Relaxed structures from a DFT study of these cases:
- bis(ethylcyclopentadienyl)ruthenium adsorbed on a full inhibitor layer of butanethiol (bound by BuSH → C4H9S* + ½ H2; 5.6 per nm²) on bare TiN(100)
- the reaction Ru(EtCp)2 → C14H17Ru* + H* (by C-H scission, on the surface's metal atoms; Ru(EtCp)2 = bis(ethylcyclopentadienyl)ruthenium) at a full inhibitor layer of butanethiol (bound by BuSH → C4H9S* + ½ H2; 5.6 per nm²) on bare TiN(100)
- the reaction [C4H9S]* + Ru(EtCp)2 → EtCp* + [C4H9S]Ru(EtCp) (Ru(EtCp)2 = bis(ethylcyclopentadienyl)ruthenium) at a full inhibitor layer of butanethiol (bound by BuSH → C4H9S* + ½ H2; 5.6 per nm²) on bare TiN(100)
- bis(ethylcyclopentadienyl)ruthenium adsorbed on a full inhibitor layer of butanethiol (bound by BuSH → C4H9S* + ½ H2; 5.6 per nm²), less one molecule per cell, on bare TiN(100)
- the reaction Ru(EtCp)2 → C14H17Ru* + H* (by C-H scission, on the surface's metal atoms; Ru(EtCp)2 = bis(ethylcyclopentadienyl)ruthenium) at a full inhibitor layer of butanethiol (bound by BuSH → C4H9S* + ½ H2; 5.6 per nm²), less one molecule per cell, on bare TiN(100)
- the reaction [C4H9S]* + Ru(EtCp)2 → EtCp* + [C4H9S]Ru(EtCp) (Ru(EtCp)2 = bis(ethylcyclopentadienyl)ruthenium) at a full inhibitor layer of butanethiol (bound by BuSH → C4H9S* + ½ H2; 5.6 per nm²), less one molecule per cell, on bare TiN(100)

They can include metastable forms and reference structures, such as a clean host or a free molecule. Learned potentials proposed many of the starting structures, and made any amorphous part.

A slab (C50H99N80RuS9Ti80), relaxed in r2SCAN+rVV10 with the first 80 atoms held:
319
Lattice="13.3585 0 0 0 13.3585 0 0 0 32.5" pbc="T T F"
N 0 0 6
N 6.679 0 6
Ti 4.676 0.668 6
Ti 11.355 0.668 6
N 2.672 1.336 6
N 9.351 1.336 6
Ti 0.668 2.004 6
Ti 7.347 2.004 6
N 5.343 2.672 6
N 12.023 2.672 6
Ti 3.34 3.34 6
Ti 10.019 3.34 6
N 1.336 4.008 6
N 8.015 4.008 6
Ti 6.011 4.676 6
Ti 12.691 4.676 6
N 4.008 5.343 6
N 10.687 5.343 6
Ti 2.004 6.011 6
Ti 8.683 6.011 6
N 0 6.679 6
N 6.679 6.679 6
Ti 4.676 7.347 6
Ti 11.355 7.347 6
N 2.672 8.015 6
N 9.351 8.015 6
Ti 0.668 8.683 6
Ti 7.347 8.683 6
N 5.343 9.351 6
N 12.023 9.351 6
Ti 3.34 10.019 6
Ti 10.019 10.019 6
N 1.336 10.687 6
N 8.015 10.687 6
Ti 6.011 11.355 6
Ti 12.691 11.355 6
N 4.008 12.023 6
N 10.687 12.023 6
Ti 2.004 12.691 6
Ti 8.683 12.691 6
Ti 0 0 8.112
Ti 6.679 0 8.112
N 4.676 0.668 8.112
N 11.355 0.668 8.112
Ti 2.672 1.336 8.112
Ti 9.351 1.336 8.112
N 0.668 2.004 8.112
N 7.347 2.004 8.112
Ti 5.343 2.672 8.112
Ti 12.023 2.672 8.112
N 3.34 3.34 8.112
N 10.019 3.34 8.112
Ti 1.336 4.008 8.112
Ti 8.015 4.008 8.112
N 6.011 4.676 8.112
N 12.691 4.676 8.112
Ti 4.008 5.343 8.112
Ti 10.687 5.343 8.112
N 2.004 6.011 8.112
N 8.683 6.011 8.112
Ti 0 6.679 8.112
Ti 6.679 6.679 8.112
N 4.676 7.347 8.112
N 11.355 7.347 8.112
Ti 2.672 8.015 8.112
Ti 9.351 8.015 8.112
N 0.668 8.683 8.112
N 7.347 8.683 8.112
Ti 5.343 9.351 8.112
Ti 12.023 9.351 8.112
N 3.34 10.019 8.112
N 10.019 10.019 8.112
Ti 1.336 10.687 8.112
Ti 8.015 10.687 8.112
N 6.011 11.355 8.112
N 12.691 11.355 8.112
Ti 4.008 12.023 8.112
Ti 10.687 12.023 8.112
N 2.004 12.691 8.112
N 8.683 12.691 8.112
Ti 4.695 0.655 10.211
Ti 11.373 0.671 10.218
N 2.677 1.336 10.233
Ti 0.652 1.997 10.209
Ti 7.363 2.022 10.24
Ti 10.023 3.321 10.246
Ti 5.997 4.661 10.243
Ti 12.7 4.686 10.222
N 10.681 5.347 10.239
Ti 1.981 6.004 10.24
Ti 8.664 6.025 10.209
Ti 4.682 7.334 10.238
Ti 11.338 7.372 10.22
Ti 0.678 8.688 10.223
Ti 7.329 8.678 10.235
Ti 3.332 10 10.231
Ti 10.024 10.033 10.221
Ti 12.676 11.344 10.23
Ti 6.028 11.357 10.221
Ti 2.018 12.666 10.202
Ti 8.675 12.699 10.244
N 6.686 0.012 10.268
N 9.361 1.331 10.279
N 5.342 2.666 10.272
N 12.026 2.68 10.26
Ti 3.339 3.361 10.254
N 1.329 4.001 10.274
N 8.016 4.015 10.276
N 3.994 5.345 10.28
N 6.672 6.668 10.273
N 13.344 6.692 10.265
N 2.673 7.998 10.273
N 9.338 8.032 10.262
N 5.336 9.352 10.268
N 12.025 9.35 10.265
N 1.331 10.685 10.263
N 8.02 10.684 10.269
N 4.019 12.004 10.256
N 10.683 12.036 10.268
N 0.011 13.342 10.261
N 4.623 0.62 12.245
N 11.444 0.694 12.248
Ti 2.692 1.334 12.212
N 0.712 1.936 12.242
Ti 10.679 5.348 12.222
N 8.726 6.056 12.237
N 2.079 12.699 12.222
N 7.42 2.038 12.297
N 5.941 4.64 12.309
N 12.651 4.744 12.287
N 1.909 5.981 12.298
N 11.277 7.341 12.28
N 4.725 7.372 12.273
N 0.718 8.709 12.263
N 7.276 8.652 12.293
N 3.274 9.98 12.291
N 10.075 10.058 12.256
N 12.63 11.329 12.296
N 6.073 11.386 12.253
N 8.62 12.667 12.298
Ti 6.667 0.04 12.368
Ti 9.39 1.333 12.389
Ti 5.347 2.665 12.385
Ti 12.061 2.666 12.374
N 3.325 3.327 12.443
N 10.037 3.347 12.422
Ti 1.275 4 12.365
Ti 8.024 4.024 12.39
Ti 3.973 5.332 12.4
Ti 6.691 6.646 12.377
Ti 13.325 6.723 12.369
Ti 2.685 7.979 12.37
Ti 9.328 8.059 12.368
Ti 12.032 9.338 12.375
Ti 5.336 9.368 12.377
Ti 1.332 10.706 12.369
Ti 8.025 10.68 12.374
Ti 4.031 11.98 12.354
Ti 10.683 12.054 12.379
Ti 0.035 13.318 12.365
S 10.283 0.113 14.504
S 6.054 1.47 14.529
S 13.301 2.994 14.532
S 7.682 5.416 14.536
S 3.606 6.685 14.536
S 12.922 8.161 14.548
S 8.916 9.481 14.511
S 4.927 10.791 14.509
S 0.975 12.167 14.485
H 3.906 0.397 14.713
H 12.012 4.977 14.937
H 2.754 9.939 15.139
H 8.081 12.673 15.096
H 10.383 3.181 15.244
H 5.543 4.568 15.248
H 1.423 5.86 15.162
H 10.725 7.399 15.237
H 6.738 8.662 15.169
H 12.15 11.448 15.222
C 4.571 0.917 15.417
H 3.52 2.799 15.377
C 12.289 4.11 15.549
C 9.005 12.882 15.648
C 6.502 4.736 15.747
C 2.373 5.997 15.69
C 7.689 8.827 15.686
C 3.702 10.105 15.665
C 13.115 11.613 15.712
C 11.674 7.591 15.751
H 2.728 5.011 16.002
H 8.056 7.849 16.007
H 4.075 9.124 15.97
H 4.887 0.16 16.139
H 1.939 1.022 16.104
C 3.823 2.043 16.115
C 11.049 3.401 16.084
H 6.885 3.759 16.054
H 0.101 10.647 16.089
H 9.352 11.932 16.062
H 12.033 6.645 16.157
H 8.409 1.483 16.283
H 12.64 0.226 16.419
H 12.923 4.473 16.363
H 11.347 2.428 16.493
H 1.818 7.884 16.529
H 11.042 9.507 16.502
H 7.07 10.705 16.525
H 3.001 11.931 16.547
H 5.906 6.606 16.622
C 8.753 0.549 16.742
C 2.592 1.504 16.837
H 4.493 2.546 16.821
H 10.08 5.2 16.785
C 12.997 12.635 16.833
H 1.468 3.344 16.895
C 6.334 5.653 16.948
C 2.201 6.923 16.886
C 11.487 8.584 16.888
C 7.509 9.765 16.872
C 3.5 11.012 16.87
C 10.293 4.19 17.152
H 0.636 12.83 17.242
H 6.821 13.103 17.222
H 9.695 0.778 17.256
H 9.316 3.714 17.299
H 3.185 7.12 17.329
H 12.471 8.851 17.291
H 8.493 10.011 17.289
H 4.478 11.305 17.272
H 7.321 5.875 17.374
H 2.912 0.717 17.531
H 0.299 6.138 17.504
C 1.809 2.57 17.586
H 4.455 4.837 17.615
H 9.633 7.765 17.616
H 5.654 8.914 17.556
H 1.72 10.022 17.558
H 11.073 12 17.563
C 7.722 0.07 17.756
C 5.455 5.025 18.024
C 1.269 6.369 17.958
C 10.626 8.011 18.009
C 6.64 9.158 17.969
C 2.689 10.333 17.966
C 12.081 12.173 17.958
H 0.921 2.144 18.065
H 6.929 2.016 18.255
H 5.869 4.044 18.282
H 1.666 5.418 18.332
H 11.063 7.065 18.347
H 7.076 8.206 18.289
H 3.198 9.41 18.267
H 12.43 11.205 18.336
H 8.106 12.541 18.273
H 2.408 3.044 18.368
H 11.988 4.754 18.413
C 11.021 4.25 18.491
H 11.672 0.793 18.749
C 7.361 1.149 18.765
H 0.622 8.274 18.768
H 11.209 3.242 18.874
H 10.089 9.925 18.891
H 6.046 11.036 18.891
H 1.893 12.106 18.925
H 4.881 6.839 19.076
C 1.06 7.336 19.116
C 12.029 13.179 19.1
H 10.434 4.786 19.24
C 10.496 8.957 19.196
C 6.482 10.075 19.175
C 2.471 11.216 19.185
H 8.247 1.494 19.307
C 5.343 5.87 19.287
H 4.483 2.76 19.413
H 6.632 0.799 19.498
H 13.026 13.33 19.525
H 2.008 7.583 19.601
H 7.451 10.281 19.638
H 3.423 11.554 19.603
H 2.655 0.799 19.729
H 6.331 6.064 19.714
H 11.471 9.143 19.654
H 0.398 6.914 19.875
H 5.838 9.627 19.935
H 11.369 12.85 19.905
H 0.608 3.864 20.016
H 4.742 5.364 20.047
H 9.839 8.546 19.966
H 1.927 10.687 19.972
C 4.259 2.242 20.332
C 3.298 1.198 20.498
H 2.5 5.63 20.79
C 1.006 3.976 21.014
H 12.899 1.625 21.224
C 2.007 4.909 21.423
C 4.876 2.471 21.6
H 11.279 3.504 21.601
Ru 2.74 2.884 21.753
H 5.647 3.198 21.808
C 3.312 0.773 21.864
H 1.547 12.966 21.887
C 12.891 2.169 22.173
C 0.615 3.199 22.152
H 3.007 12.065 22.232
H 10.732 2.024 22.397
C 11.51 2.79 22.393
C 2.494 13.015 22.433
C 4.292 1.57 22.542
C 2.24 4.72 22.82
H 13.098 1.435 22.957
H 11.469 3.323 23.345
C 1.381 3.67 23.267
H 2.941 5.272 23.427
H 4.544 1.505 23.589
C 2.229 13.138 23.928
H 1.758 0.737 24.155
H 1.318 3.29 24.276
H 1.574 12.337 24.274
H 3.155 13.077 24.502

A slab (C50H99N80RuS9Ti80), relaxed in r2SCAN+rVV10 with the first 80 atoms held:
319
Lattice="13.3585 0 0 0 13.3585 0 0 0 32.5" pbc="T T F"
N 0 0 6
N 6.679 0 6
Ti 4.676 0.668 6
Ti 11.355 0.668 6
N 2.672 1.336 6
N 9.351 1.336 6
Ti 0.668 2.004 6
Ti 7.347 2.004 6
N 5.343 2.672 6
N 12.023 2.672 6
Ti 3.34 3.34 6
Ti 10.019 3.34 6
N 1.336 4.008 6
N 8.015 4.008 6
Ti 6.011 4.676 6
Ti 12.691 4.676 6
N 4.008 5.343 6
N 10.687 5.343 6
Ti 2.004 6.011 6
Ti 8.683 6.011 6
N 0 6.679 6
N 6.679 6.679 6
Ti 4.676 7.347 6
Ti 11.355 7.347 6
N 2.672 8.015 6
N 9.351 8.015 6
Ti 0.668 8.683 6
Ti 7.347 8.683 6
N 5.343 9.351 6
N 12.023 9.351 6
Ti 3.34 10.019 6
Ti 10.019 10.019 6
N 1.336 10.687 6
N 8.015 10.687 6
Ti 6.011 11.355 6
Ti 12.691 11.355 6
N 4.008 12.023 6
N 10.687 12.023 6
Ti 2.004 12.691 6
Ti 8.683 12.691 6
Ti 0 0 8.112
Ti 6.679 0 8.112
N 4.676 0.668 8.112
N 11.355 0.668 8.112
Ti 2.672 1.336 8.112
Ti 9.351 1.336 8.112
N 0.668 2.004 8.112
N 7.347 2.004 8.112
Ti 5.343 2.672 8.112
Ti 12.023 2.672 8.112
N 3.34 3.34 8.112
N 10.019 3.34 8.112
Ti 1.336 4.008 8.112
Ti 8.015 4.008 8.112
N 6.011 4.676 8.112
N 12.691 4.676 8.112
Ti 4.008 5.343 8.112
Ti 10.687 5.343 8.112
N 2.004 6.011 8.112
N 8.683 6.011 8.112
Ti 0 6.679 8.112
Ti 6.679 6.679 8.112
N 4.676 7.347 8.112
N 11.355 7.347 8.112
Ti 2.672 8.015 8.112
Ti 9.351 8.015 8.112
N 0.668 8.683 8.112
N 7.347 8.683 8.112
Ti 5.343 9.351 8.112
Ti 12.023 9.351 8.112
N 3.34 10.019 8.112
N 10.019 10.019 8.112
Ti 1.336 10.687 8.112
Ti 8.015 10.687 8.112
N 6.011 11.355 8.112
N 12.691 11.355 8.112
Ti 4.008 12.023 8.112
Ti 10.687 12.023 8.112
N 2.004 12.691 8.112
N 8.683 12.691 8.112
Ti 4.694 0.655 10.212
Ti 11.373 0.671 10.218
N 2.677 1.336 10.233
Ti 0.651 1.997 10.208
Ti 7.362 2.022 10.241
Ti 10.023 3.32 10.246
Ti 5.996 4.661 10.243
Ti 12.7 4.686 10.221
N 10.681 5.347 10.239
Ti 1.982 6.005 10.24
Ti 8.664 6.025 10.209
Ti 4.681 7.335 10.238
Ti 11.338 7.373 10.22
Ti 0.678 8.689 10.224
Ti 7.329 8.678 10.235
Ti 3.332 10 10.231
Ti 10.024 10.033 10.221
Ti 12.676 11.344 10.231
Ti 6.027 11.357 10.222
Ti 2.018 12.666 10.202
Ti 8.675 12.699 10.244
N 6.685 0.012 10.268
N 9.361 1.331 10.278
N 5.342 2.666 10.272
N 12.025 2.68 10.259
Ti 3.339 3.361 10.255
N 1.329 4.001 10.274
N 8.016 4.015 10.276
N 3.993 5.345 10.281
N 6.671 6.668 10.273
N 13.344 6.692 10.265
N 2.673 7.999 10.273
N 9.337 8.032 10.261
N 5.335 9.352 10.269
N 12.025 9.351 10.265
N 1.331 10.685 10.263
N 8.019 10.683 10.269
N 4.019 12.004 10.256
N 10.683 12.036 10.268
N 0.011 13.342 10.261
N 4.622 0.62 12.246
N 11.444 0.694 12.247
Ti 2.691 1.334 12.213
N 0.712 1.936 12.243
Ti 10.679 5.349 12.221
N 8.725 6.056 12.237
N 2.079 12.699 12.221
N 7.419 2.038 12.299
N 5.94 4.64 12.308
N 12.651 4.744 12.286
N 1.909 5.981 12.299
N 11.277 7.341 12.279
N 4.724 7.372 12.274
N 0.718 8.709 12.264
N 7.275 8.652 12.293
N 3.274 9.98 12.292
N 10.075 10.058 12.256
N 12.63 11.329 12.297
N 6.072 11.385 12.254
N 8.62 12.667 12.298
Ti 6.666 0.04 12.368
Ti 9.389 1.333 12.388
Ti 5.346 2.666 12.386
Ti 12.061 2.666 12.373
N 3.324 3.327 12.444
N 10.036 3.346 12.42
Ti 1.275 3.999 12.364
Ti 8.024 4.024 12.39
Ti 3.971 5.334 12.401
Ti 6.691 6.646 12.377
Ti 13.325 6.723 12.368
Ti 2.685 7.98 12.372
Ti 9.327 8.059 12.368
Ti 12.032 9.338 12.376
Ti 5.335 9.368 12.378
Ti 1.332 10.706 12.37
Ti 8.025 10.679 12.374
Ti 4.031 11.979 12.356
Ti 10.683 12.054 12.378
Ti 0.035 13.318 12.365
S 10.285 0.109 14.5
S 6.049 1.472 14.533
S 13.293 2.996 14.534
S 7.676 5.413 14.532
S 3.603 6.691 14.541
S 12.918 8.161 14.548
S 8.913 9.474 14.511
S 4.928 10.793 14.512
S 0.979 12.167 14.486
H 3.903 0.395 14.737
H 12.027 4.995 14.921
H 8.081 12.668 15.081
H 10.36 3.223 15.171
H 5.536 4.57 15.247
H 1.414 5.881 15.163
H 10.712 7.422 15.232
H 6.736 8.649 15.166
H 2.756 9.952 15.159
H 12.156 11.443 15.219
C 4.57 0.922 15.433
H 3.493 2.788 15.384
C 12.272 4.119 15.534
C 9.005 12.868 15.635
C 6.5 4.726 15.742
C 2.365 6.009 15.693
C 11.664 7.598 15.747
C 7.688 8.814 15.684
C 3.707 10.116 15.679
C 13.12 11.609 15.712
C 11.006 3.427 16.03
H 6.878 3.743 16.034
H 2.712 5.019 16.002
H 8.056 7.835 16.001
H 4.078 9.135 15.986
H 9.349 11.911 16.037
C 3.823 2.051 16.129
H 12.009 6.643 16.145
H 0.107 10.644 16.089
H 4.895 0.172 16.159
H 1.967 0.985 16.188
H 8.398 1.455 16.302
H 12.653 0.226 16.412
H 11.277 2.447 16.439
H 12.889 4.465 16.368
H 1.848 7.905 16.541
H 11.05 9.513 16.513
H 7.063 10.685 16.531
H 5.91 6.585 16.645
H 3.027 11.954 16.554
C 8.755 0.518 16.744
H 10.031 5.232 16.713
H 4.504 2.577 16.807
C 12.996 12.631 16.831
C 2.616 1.514 16.893
H 1.465 3.339 16.88
C 2.198 6.93 16.894
C 11.49 8.585 16.891
C 7.507 9.746 16.874
C 3.518 11.031 16.88
C 6.347 5.63 16.955
C 10.233 4.22 17.082
H 9.252 3.749 17.21
H 6.832 13.055 17.228
H 9.699 0.746 17.253
H 12.478 8.843 17.29
H 8.491 9.994 17.289
H 4.5 11.317 17.277
H 0.63 12.817 17.256
H 7.34 5.851 17.366
H 3.179 7.094 17.358
H 0.254 6.22 17.474
H 11.058 12.002 17.526
H 2.961 0.769 17.62
C 1.809 2.593 17.599
H 9.636 7.769 17.626
H 5.657 8.887 17.563
H 1.728 10.07 17.584
H 4.479 4.812 17.654
C 7.741 0.008 17.757
C 1.23 6.39 17.942
C 12.057 12.18 17.942
C 5.489 4.99 18.042
C 10.632 8.013 18.015
C 6.645 9.132 17.972
C 2.703 10.371 17.986
H 0.921 2.171 18.08
H 8.133 12.465 18.241
H 6.948 1.934 18.336
H 5.904 4.003 18.279
H 1.575 5.408 18.288
H 11.068 7.065 18.348
H 7.085 8.179 18.285
H 3.2 9.444 18.294
H 12.398 11.216 18.338
H 2.393 3.104 18.371
C 10.939 4.27 18.43
H 11.905 4.779 18.372
H 11.656 0.816 18.688
C 7.394 1.052 18.806
H 11.129 3.258 18.798
H 0.65 8.291 18.811
H 10.091 9.921 18.904
H 6.048 11.002 18.907
H 1.954 12.176 18.925
H 4.926 6.782 19.136
C 1.058 7.329 19.129
C 11.98 13.2 19.067
H 10.341 4.791 19.181
C 10.51 8.957 19.204
C 6.491 10.042 19.183
C 2.503 11.271 19.197
H 8.288 1.381 19.344
H 4.376 2.541 19.302
C 5.412 5.819 19.317
H 6.68 0.671 19.538
H 12.96 13.343 19.531
H 2.015 7.53 19.618
H 11.489 9.151 19.649
H 7.463 10.25 19.64
H 3.461 11.587 19.62
H 6.413 6.026 19.707
H 2.243 1.011 19.944
H 0.385 6.908 19.879
H 5.855 9.587 19.946
H 11.282 12.897 19.851
H 0.354 3.843 19.998
H 9.866 8.54 19.981
H 1.939 10.764 19.983
H 4.853 5.291 20.091
C 4.201 2.057 20.25
H 2.516 5.424 20.491
C 3.076 1.245 20.59
H 11.872 2.384 20.803
C 0.08 3.863 21.057
H 12.738 4.701 21.172
H 0.065 1.722 21.338
C 5.071 2.093 21.382
H 6.015 2.613 21.437
C 12.739 2.566 21.439
C 2.413 4.955 21.457
C 3.244 0.768 21.929
Ru 3.149 2.961 21.931
C 1.306 4.145 21.866
H 1.33 13.271 22.217
C 4.483 1.3 22.414
H 2.658 12.144 22.378
H 12.389 2.593 22.473
C 3.338 5.048 22.54
H 4.264 5.603 22.542
C 2.338 13.164 22.628
C 1.56 3.74 23.216
H 4.909 1.123 23.389
C 2.81 4.292 23.629
H 0.908 3.134 23.825
C 2.302 13.325 24.142
H 2.006 0.981 24.411
H 3.266 4.174 24.6
H 1.597 12.625 24.592
H 3.282 13.135 24.584
